Relaxed structures: RaMnTeO6

Hydrostatic pressure was applied to RaMnTeO6. The atoms and the lattice relaxed at each pressure.

RaMnTeO6 (P312), spin-polarized, relaxed in SCAN (VASP):
{"group": "P312", "cell": {"a": 5.116, "c": 5.982}, "sites": [["Mn", "1d", "1/3", "2/3", 0.5], ["O", "6l", 0.0044, 0.3893, 0.6808], ["Ra", "1a", 0, 0, 0], ["Te", "1f", "2/3", "1/3", 0.5]]}

RaMnTeO6 (P312), at 2 GPa, spin-polarized, relaxed in PBEsol (VASP):
{"group": "P312", "cell": {"a": 5.106, "c": 5.869}, "sites": [["Mn", "1d", "1/3", "2/3", 0.5], ["O", "6l", 0.0068, 0.3908, 0.6856], ["Ra", "1a", 0, 0, 0], ["Te", "1f", "2/3", "1/3", 0.5]]}

RaMnTeO6 (P312), at 2 GPa, spin-polarized, relaxed in SCAN (VASP):
{"group": "P312", "cell": {"a": 5.097, "c": 5.909}, "sites": [["Mn", "1d", "1/3", "2/3", 0.5], ["O", "6l", 0.0045, 0.3894, 0.6829], ["Ra", "1a", 0, 0, 0], ["Te", "1f", "2/3", "1/3", 0.5]]}

RaMnTeO6 (P312), at 4 GPa, spin-polarized, relaxed in PBEsol (VASP):
{"group": "P312", "cell": {"a": 5.086, "c": 5.809}, "sites": [["Mn", "1d", "1/3", "2/3", 0.5], ["O", "6l", 0.007, 0.3912, 0.6875], ["Ra", "1a", 0, 0, 0], ["Te", "1f", "2/3", "1/3", 0.5]]}

RaMnTeO6 (P312), at 4 GPa, spin-polarized, relaxed in SCAN (VASP):
{"group": "P312", "cell": {"a": 5.079, "c": 5.847}, "sites": [["Mn", "1d", "1/3", "2/3", 0.5], ["O", "6l", 0.0048, 0.3901, 0.6849], ["Ra", "1a", 0, 0, 0], ["Te", "1f", "2/3", "1/3", 0.5]]}

RaMnTeO6 (P312), at 6 GPa, spin-polarized, relaxed in PBEsol (VASP):
{"group": "P312", "cell": {"a": 5.068, "c": 5.751}, "sites": [["Mn", "1d", "1/3", "2/3", 0.5], ["O", "6l", 0.0072, 0.3918, 0.6894], ["Ra", "1a", 0, 0, 0], ["Te", "1f", "2/3", "1/3", 0.5]]}

RaMnTeO6 (P312), at 6 GPa, spin-polarized, relaxed in SCAN (VASP):
{"group": "P312", "cell": {"a": 5.061, "c": 5.799}, "sites": [["Mn", "1d", "1/3", "2/3", 0.5], ["O", "6l", 0.005, 0.3901, 0.6863], ["Ra", "1a", 0, 0, 0], ["Te", "1f", "2/3", "1/3", 0.5]]}
